Relaxed structures from a DFT study of an O vacancy near the interface of amorphous HfO2 on amorphous InGaZn4O7

They can include metastable forms and reference structures, such as a clean host or a free molecule. Learned potentials proposed many of the starting structures, and made any amorphous part.

A reaction's end (Ga11H2Hf40In11O156Zn44), relaxed in r2SCAN:
264
Lattice="11 0 0 0 11 0 0 0 26.5684" pbc="T T T"
H 3.807 9.047 0.195
H 4.398 8.699 0.534
O 3.033 6.688 0.642
O 10.998 7.137 0.566
O 9.66 9.465 0.833
In 1.416 2.522 0.864
O 6.519 8.887 0.922
Zn 7.302 7.072 1.145
Zn 0.13 10.763 1.053
O 6.141 5.511 1.282
O 1.434 4.521 1.446
O 1.857 9.893 1.45
O 5.13 10.957 1.441
Zn 5.875 1.77 1.497
In 7.921 10.391 1.622
O 10.814 1.562 1.98
Zn 4.404 5.963 1.974
Zn 2.534 8.225 2.02
Zn 3.292 0.054 2.133
O 7.754 1.379 2.248
Zn 10.135 7.895 2.197
O 2.586 1.824 2.467
O 5.309 3.265 2.505
O 8.849 4.093 2.647
Zn 6.872 4.341 2.704
Zn 5.466 9.155 2.721
Ga 9.237 2.323 2.759
O 8.389 7.251 2.753
O 4.233 7.741 2.883
Zn 1.421 5.148 3.241
O 3.424 5.383 3.59
O 0.083 6.511 3.601
O 7.04 9.949 3.592
Zn 0.934 1.82 3.71
In 3.697 3.192 3.756
O 10.247 9.166 3.876
O 4.042 10.487 3.94
In 9 5.701 4.11
Zn 5.807 0.286 4.409
O 1.66 3.516 4.405
O 2.171 8.33 4.379
O 9.928 1.854 4.484
O 7.05 4.883 4.598
Zn 8.23 8.765 4.592
Ga 3.586 6.928 4.7
Ga 0.383 7.944 4.748
Zn 10.157 10.927 4.722
O 5.03 2.055 5.007
O 1.285 0.271 5.052
Ga 2.745 9.991 5.115
Zn 6.38 3.357 5.501
O 8.285 7.184 5.663
O 5.075 7.378 5.673
O 10.052 4.961 5.835
Zn 1.045 4.683 5.908
Zn 9.573 3.061 6.096
Zn 6.532 6.132 6.119
O 8.882 10.321 6.073
O 2.427 6.104 6.198
O 6.006 10.836 6.374
Ga 1.197 1.342 6.611
O 0.135 7.927 6.555
O 7.781 2.399 6.711
Zn 5.365 8.97 6.726
Zn 4.691 1.324 6.773
O 3.263 9.43 6.827
Ga 7.705 0.483 6.915
O 0.478 2.994 6.906
O 5.351 4.49 6.877
In 9.479 6.563 7.324
O 2.863 1.09 7.361
Zn 10.241 9.556 7.371
Zn 3.708 5.27 7.495
Zn 2.005 7.675 7.551
O 0.067 0.326 7.667
O 7.644 5.517 7.947
O 6.362 8.33 8.319
In 6.61 3.635 8.414
Ga 2.676 10.457 8.438
O 5.227 2.015 8.514
O 7.717 0.263 8.73
Zn 0.644 3.88 8.702
O 10.719 5.581 8.729
O 9.43 8.386 8.743
O 3.472 6.9 8.822
O 1.445 9.117 8.818
O 2.608 4.148 8.872
Zn 3.322 2.361 9.208
Ga 0.24 0.936 9.412
Zn 4.646 8.351 9.401
Zn 5.77 0.516 9.59
In 6.742 6.447 9.585
O 4.202 10.245 9.568
O 2.048 0.789 9.804
O 10.671 2.605 9.808
In 7.728 9.336 9.774
O 5.337 4.903 10.038
In 10.956 8.948 10.312
Zn 8.283 1.367 10.402
O 7.374 3.127 10.424
In 3.282 5.517 10.44
O 10.118 10.892 10.379
Ga 10.299 5.922 10.461
O 6.055 8.006 10.827
O 8.442 6.135 10.874
O 4.057 2.115 11.056
O 0.557 7.116 11.089
O 6.925 10.989 11.085
Zn 5.57 3.363 11.352
In 3.34 0.004 11.504
O 8.95 8.877 11.501
Zn 8.423 4.281 11.629
O 10.421 4.565 11.734
Zn 10.776 2.636 11.758
O 1.6 9.818 11.939
O 2.278 4.615 12.092
O 3.717 6.886 12.126
Zn 2.08 7.972 12.166
Zn 9.406 10.643 12.227
O 9.091 1.615 12.29
Zn 2.734 2.692 12.397
Zn 8.299 7.389 12.523
Ga 5.181 7.964 12.51
O 4.708 9.747 12.59
Zn 6.38 10.794 12.921
O 1.012 1.851 12.997
Zn 0.592 5.468 13.05
O 5.151 4.02 13.176
O 6.533 7.059 13.415
O 3.711 0.957 13.47
O 8.194 4.136 13.576
Zn 3.507 5.164 13.592
Zn 1.054 10.893 13.674
O 6.546 1.623 13.784
Ga 8.269 2.298 13.836
O 1.382 7.157 13.784
O 9.53 6.706 13.893
O 10.206 10.013 13.882
Zn 6.488 5.114 13.957
Zn 10.741 8.16 14.296
O 7.137 9.612 14.298
O 2.958 3.239 14.411
Zn 4.077 10.284 14.59
Hf 4.808 2.254 14.662
O 10.948 4.315 14.656
O 4.498 8.25 14.777
O 2.172 9.777 14.911
Hf 1.14 2.727 14.984
O 9.304 1.563 15.176
Hf 9.284 5.291 15.329
Hf 8.728 10.364 15.35
O 3.111 5.794 15.431
Hf 2.566 7.751 15.416
Hf 6.488 7.872 15.509
O 0.953 0.908 15.645
O 7.254 5.925 15.609
O 4.765 0.713 16.025
O 5.112 3.785 16.043
O 8.451 8.383 16.113
O 8.207 3.803 16.25
O 0.621 8.008 16.158
O 7.528 0.496 16.539
O 10.204 10.056 16.646
O 1.848 3.342 16.831
Hf 1.282 10.3 16.862
O 5.365 6.562 17.034
O 5.873 9.105 17.024
Hf 3.41 4.651 17.081
O 9.816 6.059 17.133
Hf 8.744 2.092 17.191
O 2.878 8.767 17.217
Hf 6.6 4.741 17.364
Hf 10.05 8.072 17.43
Hf 5.84 0.073 17.645
O 1.938 0.698 18.107
O 10.257 3.542 18.075
Hf 4.455 7.93 18.19
O 10.144 1.065 18.31
O 7.242 2.854 18.314
O 2.97 6.21 18.332
Hf 0.916 2.318 18.511
O 4.886 4.27 18.506
O 0.289 9.401 18.655
O 7.684 5.807 18.756
O 8.737 8.647 18.945
O 7.486 0.265 19.003
O 4.712 9.881 18.962
O 5.08 1.492 19.205
Hf 9.563 5.122 19.18
O 2.303 3.777 19.274
O 0.301 6.849 19.388
Hf 9.358 10.611 19.541
O 5.648 7.45 19.856
Hf 4.19 3.228 20.078
Hf 1.869 5.669 20.078
Hf 7.209 2.001 20.254
Hf 7.661 7.698 20.337
O 8.634 3.634 20.385
Hf 1.037 8.741 20.364
O 0.609 1.99 20.53
O 2.37 10.296 20.53
Hf 4.318 10.966 20.532
O 2.764 7.583 20.611
O 8.962 1.112 20.842
O 10.93 4.662 20.76
O 8.964 6.394 20.967
O 5.9 3.38 21.127
O 10.854 10.324 21.057
O 3.312 1.657 21.184
O 3.601 5.019 21.181
O 8.33 9.511 21.305
O 6.166 0.512 21.383
Hf 9.987 2.722 21.573
Hf 4.688 7.402 21.665
Hf 1.564 0.689 21.807
O 4.683 9.471 21.917
O 10.906 7.98 22.103
O 1.405 5.96 22.33
O 6.666 8.036 22.264
Hf 10.25 5.855 22.447
O 5.771 5.875 22.604
O 7.883 2.526 22.706
Hf 6.584 10.12 22.666
Hf 9.876 9.861 22.853
O 10.849 1.139 22.962
O 1.79 3.325 23.031
Hf 6.565 4.06 22.977
O 1.642 9.718 22.969
Hf 3.035 4.739 23.136
O 10.31 3.917 23.219
O 3.53 7.156 23.323
O 8.285 5.501 23.476
Hf 1.507 7.728 23.476
O 8.298 10.911 23.536
O 4.656 3.458 23.636
O 2.359 1 23.762
O 8.732 8.338 23.883
Hf 7.088 7.041 24.125
O 5.78 0.461 24.203
Hf 0.582 2.472 24.481
O 10.986 6.718 24.514
Hf 7.811 1.524 24.665
O 10.849 9.568 24.714
Hf 4.037 1.885 24.837
O 5.611 8.602 24.805
Zn 9.182 4.155 24.929
O 2.571 5.65 24.93
O 7.23 3.57 24.983
Hf 1.843 10.437 24.966
O 9.582 2.098 25.133
O 5.566 5.956 25.214
O 2.342 8.462 25.233
Hf 3.986 7.148 25.389
O 2.448 2.849 25.637
Hf 9.821 8.079 25.684
O 3.691 10.966 25.72
O 0.054 4.112 25.756
O 8.156 6.975 25.946
O 0.822 0.849 26.037
Hf 5.627 10.274 26.049
O 7.378 0.253 26.257
O 5.229 2.443 26.31
Zn 5.935 4.304 26.301
Hf 1.154 5.677 26.418

A reaction's end (Ga11H2Hf40In11O156Zn44), relaxed in r2SCAN:
264
Lattice="11 0 0 0 11 0 0 0 26.5684" pbc="T T T"
H 4.262 8.771 0.029
O 3.103 6.662 0.598
O 0.088 7.231 0.571
O 1.588 10.184 0.734
In 1.462 2.54 0.847
Zn 10.81 10.979 0.823
O 6.505 8.894 0.903
O 9.552 9.494 0.867
Zn 2.492 8.499 1.001
Zn 7.272 7.103 1.156
O 6.142 5.517 1.297
O 1.425 4.536 1.426
Zn 5.825 1.797 1.456
O 5.117 10.975 1.46
In 7.793 10.428 1.609
O 10.776 1.634 1.967
Zn 4.412 6.12 2.03
Zn 3.208 10.899 2.058
Zn 10.174 7.953 2.19
O 7.725 1.413 2.265
H 3.254 9.111 2.301
O 2.571 1.724 2.442
O 5.331 3.24 2.579
Zn 5.308 9.158 2.599
O 8.832 4.109 2.682
Zn 6.842 4.396 2.729
Ga 9.209 2.34 2.766
O 8.433 7.264 2.767
Zn 1.46 5.17 3.221
O 4.877 7.487 3.326
O 3.393 5.372 3.63
O 0.098 6.474 3.65
O 7.022 9.948 3.585
Zn 0.92 1.77 3.679
In 3.673 3.148 3.725
O 10.33 9.136 3.888
O 4.017 10.574 4.012
In 9.031 5.692 4.114
Zn 5.8 0.242 4.411
O 1.658 3.456 4.392
Zn 8.166 8.643 4.42
O 9.915 1.818 4.484
O 7.076 4.867 4.647
O 2.276 8.268 4.591
Ga 3.724 6.936 4.708
Zn 10.13 10.882 4.707
Ga 0.468 7.908 4.76
O 5.015 2.037 5.032
O 1.278 0.246 5.074
Ga 2.771 9.979 5.159
Zn 6.349 3.339 5.483
O 8.275 7.18 5.662
Zn 1.043 4.632 5.908
O 10.035 4.923 5.852
Zn 9.557 3.026 6.087
Zn 6.554 6.109 6.138
O 4.927 7.186 6.115
O 8.898 10.348 6.102
O 2.338 6.026 6.309
O 6.012 10.802 6.402
Ga 1.192 1.312 6.618
O 0.105 7.91 6.56
O 7.771 2.381 6.723
Zn 4.681 1.283 6.777
Zn 5.358 8.948 6.806
Ga 7.7 0.467 6.937
O 0.454 2.952 6.91
O 5.349 4.407 6.905
O 3.307 9.49 6.89
In 9.481 6.549 7.314
O 2.855 1.123 7.399
Zn 10.217 9.535 7.361
Zn 3.789 5.378 7.464
Zn 1.984 7.623 7.562
O 0.11 0.272 7.698
O 7.628 5.515 7.967
In 6.593 3.62 8.426
O 6.384 8.347 8.399
O 5.245 1.975 8.519
Ga 2.673 10.446 8.463
Zn 0.665 3.867 8.701
O 10.691 5.546 8.726
O 7.73 0.255 8.753
O 9.432 8.365 8.754
O 1.47 9.07 8.832
O 2.611 4.133 8.896
O 3.493 6.901 8.882
Zn 3.331 2.353 9.197
Ga 0.244 0.914 9.429
Zn 4.648 8.345 9.49
Zn 5.768 0.504 9.625
In 6.742 6.45 9.612
O 4.203 10.237 9.599
O 2.047 0.761 9.829
O 10.678 2.586 9.8
In 7.747 9.332 9.806
O 5.354 4.883 10.032
In 10.972 8.93 10.316
Zn 8.286 1.347 10.42
O 7.379 3.109 10.409
In 3.288 5.487 10.445
O 10.119 10.866 10.386
Ga 10.29 5.904 10.457
O 8.439 6.117 10.878
O 6.057 7.971 10.889
O 4.072 2.097 11.042
O 0.553 7.089 11.077
O 6.928 10.969 11.1
Zn 5.578 3.346 11.359
O 8.96 8.854 11.509
In 3.329 10.984 11.522
Zn 8.419 4.265 11.637
O 10.417 4.544 11.722
Zn 10.776 2.623 11.757
O 1.591 9.781 11.922
O 2.275 4.59 12.077
O 3.716 6.865 12.122
Zn 2.078 7.942 12.176
Zn 9.421 10.624 12.243
O 9.09 1.598 12.29
Zn 2.74 2.67 12.389
Zn 8.295 7.378 12.547
Ga 5.166 7.941 12.591
O 4.709 9.736 12.584
Zn 6.38 10.773 12.942
O 1.017 1.821 12.968
Zn 0.566 5.453 13.06
O 5.147 4.009 13.16
O 6.549 7.025 13.438
O 3.708 0.94 13.456
O 8.179 4.108 13.562
Zn 3.493 5.14 13.587
Zn 1.05 10.866 13.683
O 6.543 1.612 13.774
O 1.385 7.125 13.784
Ga 8.273 2.275 13.855
O 9.547 6.671 13.885
O 10.211 9.979 13.88
Zn 6.48 5.084 13.983
Zn 10.746 8.13 14.329
O 7.162 9.588 14.288
O 2.951 3.215 14.391
O 10.934 4.279 14.634
Zn 4.078 10.267 14.596
Hf 4.804 2.24 14.661
O 4.518 8.219 14.728
O 2.183 9.731 14.879
Hf 1.136 2.7 14.974
O 9.317 1.533 15.178
Hf 9.284 5.268 15.343
O 3.117 5.765 15.413
Hf 2.578 7.721 15.423
Hf 8.742 10.331 15.369
Hf 6.505 7.848 15.54
O 0.986 0.867 15.601
O 7.264 5.899 15.618
O 4.762 0.698 16.014
O 5.104 3.772 16.022
O 8.466 8.356 16.126
O 8.202 3.765 16.227
O 0.647 7.957 16.165
O 7.531 0.47 16.537
O 10.25 10.013 16.622
O 1.83 3.319 16.807
Hf 1.313 10.292 16.863
O 5.37 6.582 17.018
O 5.869 9.113 17.021
Hf 3.39 4.632 17.083
O 9.828 6.042 17.124
Hf 8.73 2.072 17.211
O 2.901 8.789 17.188
Hf 6.597 4.72 17.368
Hf 10.098 8.052 17.467
Hf 5.838 0.08 17.659
O 1.946 0.707 18.093
O 10.245 3.526 18.068
Hf 4.455 7.938 18.198
O 10.154 1.045 18.291
O 7.233 2.858 18.317
O 2.955 6.227 18.274
Hf 0.906 2.316 18.517
O 4.873 4.273 18.487
O 7.68 5.793 18.716
O 0.327 9.422 18.654
O 8.754 8.684 18.927
O 7.483 0.294 19.005
O 4.697 9.902 18.96
O 5.069 1.51 19.207
O 2.301 3.81 19.229
Hf 9.55 5.122 19.168
O 0.284 6.884 19.33
Hf 9.357 10.628 19.567
O 5.673 7.469 19.829
Hf 1.857 5.706 20.044
Hf 4.17 3.244 20.081
Hf 7.194 2.011 20.293
Hf 7.675 7.754 20.337
O 8.628 3.661 20.372
Hf 1.05 8.786 20.375
O 0.624 2.015 20.526
O 2.786 7.616 20.525
Hf 4.322 10.992 20.545
O 2.373 10.321 20.602
O 10.942 4.701 20.728
O 8.967 1.149 20.832
O 8.97 6.422 20.928
O 5.883 3.43 21.097
O 10.859 10.37 21.062
O 3.314 1.685 21.204
O 3.589 5.065 21.152
O 8.348 9.542 21.299
O 6.156 0.522 21.408
Hf 9.998 2.76 21.553
Hf 4.694 7.414 21.636
Hf 1.56 0.728 21.873
O 4.692 9.474 21.886
O 10.909 8.022 22.087
O 6.694 8.03 22.214
O 1.411 6.027 22.288
Hf 10.251 5.916 22.419
O 5.712 5.91 22.641
O 7.834 2.551 22.663
Hf 6.546 10.106 22.724
O 10.811 1.225 22.943
Hf 9.886 9.913 22.876
O 1.782 3.379 22.978
Hf 6.542 4.096 22.955
Hf 3.021 4.789 23.119
O 1.519 9.788 23.061
O 10.291 3.984 23.179
O 3.537 7.328 23.3
O 8.272 5.535 23.433
Hf 1.513 7.776 23.488
O 8.268 10.938 23.539
O 4.632 3.508 23.608
O 2.296 1.063 23.823
O 8.767 8.354 23.864
Hf 7.116 7.085 24.117
O 5.726 0.53 24.192
Hf 0.532 2.591 24.452
O 10.972 6.789 24.502
Hf 7.743 1.553 24.649
O 5.753 8.745 24.599
Hf 3.999 1.95 24.826
O 10.721 9.737 24.816
O 7.155 3.62 24.943
Zn 9.118 4.22 24.896
O 2.542 5.78 24.855
O 9.495 2.206 25.091
Hf 1.749 10.525 25.139
O 5.599 6.093 25.256
O 2.226 8.478 25.281
Hf 4.043 7.299 25.351
O 2.429 3.006 25.606
O 3.666 0.076 25.73
O 10.99 4.231 25.714
Hf 9.819 8.13 25.692
O 0.68 1.121 25.954
O 8.176 7.006 25.954
Hf 5.528 10.258 26.032
O 7.293 0.312 26.261
O 5.152 2.548 26.33
Zn 5.895 4.38 26.287
Hf 1.17 5.702 26.376

A reaction's end (Ga11H2Hf40In11O156Zn44), relaxed in r2SCAN:
264
Lattice="11 0 0 0 11 0 0 0 26.5684" pbc="T T T"
H 3.805 9.047 0.199
H 4.396 8.697 0.537
O 3.033 6.688 0.642
O 10.998 7.137 0.565
O 9.661 9.464 0.832
In 1.417 2.522 0.864
O 6.519 8.886 0.922
Zn 7.302 7.072 1.145
Zn 0.13 10.762 1.052
O 6.141 5.511 1.282
O 1.434 4.52 1.445
O 1.858 9.892 1.449
O 5.13 10.957 1.44
Zn 5.875 1.77 1.497
In 7.921 10.39 1.622
O 10.815 1.561 1.98
Zn 4.405 5.962 1.975
Zn 2.534 8.223 2.018
Zn 3.293 0.053 2.133
O 7.755 1.379 2.248
Zn 10.136 7.894 2.197
O 2.587 1.824 2.467
O 5.31 3.265 2.506
O 8.85 4.092 2.647
Zn 6.873 4.341 2.703
Zn 5.467 9.154 2.722
Ga 9.238 2.322 2.759
O 8.389 7.25 2.752
O 4.233 7.74 2.882
Zn 1.421 5.148 3.24
O 3.424 5.383 3.591
O 0.084 6.511 3.6
O 7.041 9.949 3.592
Zn 0.935 1.82 3.71
In 3.698 3.192 3.756
O 10.247 9.166 3.876
O 4.042 10.487 3.94
In 9 5.701 4.109
Zn 5.808 0.286 4.409
O 1.661 3.516 4.404
O 2.171 8.33 4.38
O 9.929 1.854 4.484
O 7.05 4.883 4.598
Zn 8.23 8.766 4.594
Ga 3.586 6.928 4.7
Ga 0.383 7.944 4.748
Zn 10.158 10.927 4.722
O 5.03 2.055 5.007
O 1.286 0.271 5.052
Ga 2.746 9.991 5.115
Zn 6.381 3.357 5.501
O 8.285 7.183 5.663
O 5.075 7.378 5.673
O 10.052 4.961 5.835
Zn 1.045 4.683 5.908
Zn 9.573 3.061 6.096
Zn 6.531 6.132 6.119
O 8.882 10.321 6.073
O 2.427 6.104 6.198
O 6.007 10.836 6.374
Ga 1.197 1.342 6.611
O 0.135 7.927 6.554
O 7.781 2.399 6.71
Zn 5.365 8.97 6.726
Zn 4.691 1.323 6.773
O 3.263 9.431 6.827
Ga 7.705 0.483 6.915
O 0.478 2.995 6.906
O 5.351 4.49 6.876
In 9.479 6.563 7.324
O 2.863 1.091 7.361
Zn 10.242 9.556 7.371
Zn 3.708 5.27 7.495
Zn 2.004 7.675 7.552
O 0.067 0.327 7.667
O 7.644 5.517 7.947
O 6.362 8.33 8.319
In 6.61 3.635 8.414
Ga 2.676 10.457 8.438
O 5.227 2.015 8.514
O 7.717 0.264 8.73
Zn 0.644 3.88 8.702
O 10.72 5.582 8.729
O 9.43 8.386 8.743
O 3.471 6.901 8.823
O 1.444 9.118 8.817
O 2.608 4.148 8.873
Zn 3.322 2.361 9.208
Ga 0.24 0.936 9.412
Zn 4.646 8.351 9.401
Zn 5.77 0.517 9.59
In 6.742 6.447 9.585
O 4.201 10.245 9.568
O 2.047 0.789 9.804
O 10.671 2.606 9.808
In 7.727 9.336 9.774
O 5.336 4.903 10.037
In 10.956 8.949 10.312
Zn 8.283 1.367 10.402
O 7.374 3.127 10.424
In 3.281 5.518 10.441
O 10.118 10.892 10.379
Ga 10.299 5.923 10.461
O 6.055 8.006 10.827
O 8.442 6.135 10.874
O 4.057 2.115 11.055
O 0.557 7.116 11.088
O 6.925 10.99 11.085
Zn 5.57 3.364 11.352
In 3.34 0.004 11.504
O 8.95 8.878 11.501
Zn 8.423 4.281 11.629
O 10.421 4.565 11.734
Zn 10.775 2.637 11.758
O 1.6 9.818 11.939
O 2.277 4.615 12.092
O 3.717 6.887 12.126
Zn 2.08 7.972 12.166
Zn 9.406 10.644 12.227
O 9.09 1.615 12.29
Zn 2.734 2.692 12.397
Zn 8.299 7.389 12.523
Ga 5.181 7.964 12.51
O 4.707 9.747 12.59
Zn 6.38 10.794 12.921
O 1.011 1.851 12.997
Zn 0.591 5.468 13.051
O 5.151 4.02 13.177
O 6.533 7.059 13.415
O 3.711 0.957 13.47
O 8.194 4.136 13.575
Zn 3.506 5.163 13.593
Zn 1.054 10.893 13.673
O 6.546 1.624 13.784
Ga 8.269 2.298 13.836
O 1.381 7.157 13.784
O 9.53 6.706 13.892
O 10.206 10.013 13.881
Zn 6.488 5.114 13.957
Zn 10.741 8.16 14.296
O 7.137 9.612 14.298
O 2.958 3.239 14.411
Zn 4.077 10.284 14.59
Hf 4.807 2.254 14.662
O 10.947 4.314 14.656
O 4.498 8.249 14.777
O 2.172 9.777 14.911
Hf 1.14 2.726 14.984
O 9.303 1.563 15.176
Hf 9.284 5.291 15.329
Hf 8.727 10.364 15.35
O 3.11 5.794 15.432
Hf 2.566 7.751 15.416
Hf 6.488 7.872 15.508
O 0.952 0.908 15.645
O 7.254 5.925 15.609
O 4.764 0.712 16.025
O 5.111 3.785 16.043
O 8.451 8.383 16.112
O 8.207 3.803 16.249
O 0.621 8.009 16.158
O 7.528 0.496 16.539
O 10.204 10.057 16.646
O 1.848 3.341 16.831
Hf 1.281 10.3 16.862
O 5.365 6.562 17.034
O 5.873 9.105 17.024
Hf 3.409 4.651 17.083
O 9.816 6.059 17.133
Hf 8.744 2.092 17.191
O 2.878 8.767 17.217
Hf 6.599 4.74 17.363
Hf 10.049 8.072 17.43
Hf 5.84 0.073 17.645
O 1.937 0.698 18.107
O 10.256 3.542 18.075
Hf 4.456 7.93 18.19
O 10.144 1.065 18.311
O 7.242 2.854 18.314
O 2.97 6.21 18.334
Hf 0.916 2.318 18.511
O 4.886 4.27 18.507
O 0.288 9.4 18.655
O 7.683 5.806 18.756
O 8.736 8.646 18.945
O 7.485 0.264 19.003
O 4.712 9.881 18.962
O 5.08 1.492 19.205
Hf 9.563 5.122 19.181
O 2.302 3.777 19.273
O 0.301 6.849 19.389
Hf 9.358 10.61 19.541
O 5.647 7.45 19.856
Hf 4.19 3.228 20.079
Hf 1.869 5.669 20.079
Hf 7.208 2 20.253
Hf 7.66 7.698 20.337
O 8.634 3.633 20.385
Hf 1.036 8.74 20.364
O 0.609 1.99 20.53
O 2.37 10.296 20.53
Hf 4.317 10.965 20.531
O 2.763 7.582 20.613
O 8.962 1.111 20.842
O 10.929 4.662 20.76
O 8.964 6.393 20.968
O 5.9 3.38 21.127
O 10.854 10.324 21.056
O 3.312 1.657 21.183
O 3.6 5.019 21.182
O 8.329 9.51 21.305
O 6.165 0.512 21.383
Hf 9.986 2.721 21.573
Hf 4.688 7.401 21.665
Hf 1.564 0.689 21.807
O 4.682 9.471 21.917
O 10.906 7.979 22.103
O 1.404 5.959 22.33
O 6.666 8.036 22.264
Hf 10.249 5.855 22.447
O 5.771 5.874 22.604
O 7.883 2.526 22.706
Hf 6.583 10.12 22.666
Hf 9.876 9.86 22.853
O 10.849 1.138 22.962
O 1.79 3.323 23.03
Hf 6.565 4.059 22.978
O 1.64 9.717 22.968
Hf 3.035 4.738 23.137
O 10.31 3.917 23.219
O 3.53 7.155 23.323
O 8.285 5.5 23.476
Hf 1.507 7.727 23.476
O 8.298 10.91 23.536
O 4.656 3.457 23.636
O 2.359 0.998 23.762
O 8.732 8.337 23.883
Hf 7.087 7.04 24.125
O 5.78 0.46 24.203
Hf 0.581 2.472 24.481
O 10.986 6.717 24.514
Hf 7.811 1.523 24.665
O 10.848 9.568 24.715
Hf 4.036 1.885 24.837
O 5.61 8.601 24.806
Zn 9.182 4.154 24.93
O 2.571 5.649 24.93
O 7.23 3.569 24.983
Hf 1.842 10.437 24.965
O 9.582 2.097 25.133
O 5.566 5.955 25.214
O 2.342 8.462 25.233
Hf 3.986 7.147 25.39
O 2.448 2.849 25.636
Hf 9.82 8.079 25.684
O 3.691 10.965 25.72
O 0.053 4.112 25.756
O 8.156 6.975 25.946
O 0.823 0.849 26.037
Hf 5.627 10.274 26.05
O 7.378 0.252 26.257
O 5.228 2.442 26.31
Zn 5.935 4.303 26.301
Hf 1.153 5.676 26.417
